Relaxed structures: F-43m ZrCoBi(110) on Pn-3m Cu2O(110)

1 cell of ZrCoBi(110) on 1 of Cu2O(110), with [1-10] along [001]; the film is strained by −2.8% and −2.8% in the plane and +2.5% along its normal. The learned potential PET-MAD placed the film on the substrate, for up to three pairs of terminations. DFT then relaxed up to 6 Å on each side of the interface, with the rest of the substrate held and the rest of the film rigid, and the same atoms of each slab alone.

The interface (11 Bi, 11 Co, 32 Cu, 16 O and 11 Zr atoms), relaxed in r2SCAN+rVV10:
81
Lattice="4.2398 0 0 0 5.996 0 0 0 60.48" pbc="T T F"
Cu 1.817 3.002 6.786
O 0.049 3.002 7.438
O 2.245 0.005 7.468
Cu 3.363 1.411 7.597
Cu 3.365 4.595 7.601
Cu 1.143 0.005 8.915
Cu 0.923 2.997 9.101
O 0.05 0.005 10.415
Cu 3.24 1.518 10.458
O 2.153 3.004 10.481
Cu 3.244 4.486 10.452
Cu 1.06 0 11.937
Cu 1.06 2.998 11.937
O 2.12 0 13.436
Cu 3.18 1.499 13.436
O 0 2.998 13.436
Cu 3.18 4.497 13.436
Cu 1.06 0 14.935
Cu 1.06 2.998 14.935
O 0 0 16.434
Cu 3.18 1.499 16.434
O 2.12 2.998 16.434
Cu 3.18 4.497 16.434
Cu 1.06 0 17.933
Cu 1.06 2.998 17.933
O 2.12 0 19.432
Cu 3.18 1.499 19.432
O 0 2.998 19.432
Cu 3.18 4.497 19.432
Cu 1.06 0 20.931
Cu 1.06 2.998 20.931
O 0 0 22.43
Cu 3.18 1.499 22.43
O 2.12 2.998 22.43
Cu 3.18 4.497 22.43
Cu 1.06 0 23.928
Cu 1.06 2.998 23.928
O 2.241 5.988 25.314
Cu 3.274 1.513 25.373
Cu 3.271 4.465 25.369
O 0.117 2.99 25.52
Cu 0.975 5.99 26.644
Cu 0.94 2.969 27.182
O 3.798 5.956 27.803
Cu 2.782 1.444 28.258
Cu 2.881 4.422 28.274
O 1.861 2.964 28.81
Cu 0.674 5.877 29.305
Zr 2.102 3.147 30.916
Bi 2.278 0.141 31.188
Co 0.044 4.487 31.256
Bi 0.036 2.938 33.336
Co 2.157 1.47 33.429
Zr 0.071 5.921 33.414
Zr 2.169 2.962 35.592
Co 0.056 4.442 35.6
Bi 2.178 5.977 35.624
Co 2.174 1.446 37.836
Bi 0.054 2.976 37.836
Zr 0.051 5.954 37.837
Zr 2.171 2.956 40.071
Co 0.054 4.444 40.07
Bi 2.174 5.974 40.071
Co 2.174 1.446 42.304
Bi 0.054 2.976 42.305
Zr 0.051 5.954 42.305
Zr 2.171 2.956 44.539
Co 0.054 4.444 44.539
Bi 2.174 5.974 44.539
Co 2.174 1.446 46.773
Bi 0.054 2.976 46.773
Zr 0.051 5.954 46.774
Zr 2.171 2.973 48.963
Co 0.052 4.452 48.966
Bi 2.172 5.991 49.023
Bi 0.051 2.954 51.14
Co 2.171 1.477 51.238
Zr 0.051 5.944 51.309
Co 0.048 4.459 53.248
Zr 2.169 2.996 53.311
Bi 2.17 0.034 53.701

The strained slab of F-43m ZrCoBi(110) alone (11 Bi, 11 Co and 11 Zr atoms), relaxed in r2SCAN+rVV10:
33
Lattice="4.2398 0 0 0 5.996 0 0 0 35.84" pbc="T T F"
Bi 2.141 0.185 6.477
Zr 2.141 3.135 6.921
Co 0.021 4.546 6.964
Zr 0.021 5.967 8.915
Co 2.141 1.533 8.955
Bi 0.021 2.985 9.071
Bi 2.141 0.044 11.194
Zr 2.142 3.025 11.248
Co 0.021 4.497 11.242
Zr 0.02 0.013 13.452
Co 2.142 1.501 13.451
Bi 0.022 3.031 13.451
Bi 2.142 0.033 15.686
Zr 2.14 3.011 15.686
Co 0.022 4.499 15.685
Zr 0.02 0.013 17.92
Co 2.142 1.501 17.92
Bi 0.022 3.031 17.92
Bi 2.142 0.033 20.154
Zr 2.14 3.011 20.154
Co 0.022 4.499 20.154
Zr 0.02 0.013 22.389
Co 2.142 1.501 22.388
Bi 0.022 3.031 22.388
Bi 2.141 0.05 24.638
Zr 2.14 3.027 24.579
Co 0.021 4.507 24.581
Bi 0.02 3.009 26.755
Zr 0.02 0.003 26.924
Co 2.14 1.532 26.853
Zr 2.137 3.051 28.926
Co 0.017 4.514 28.863
Bi 2.139 0.089 29.316
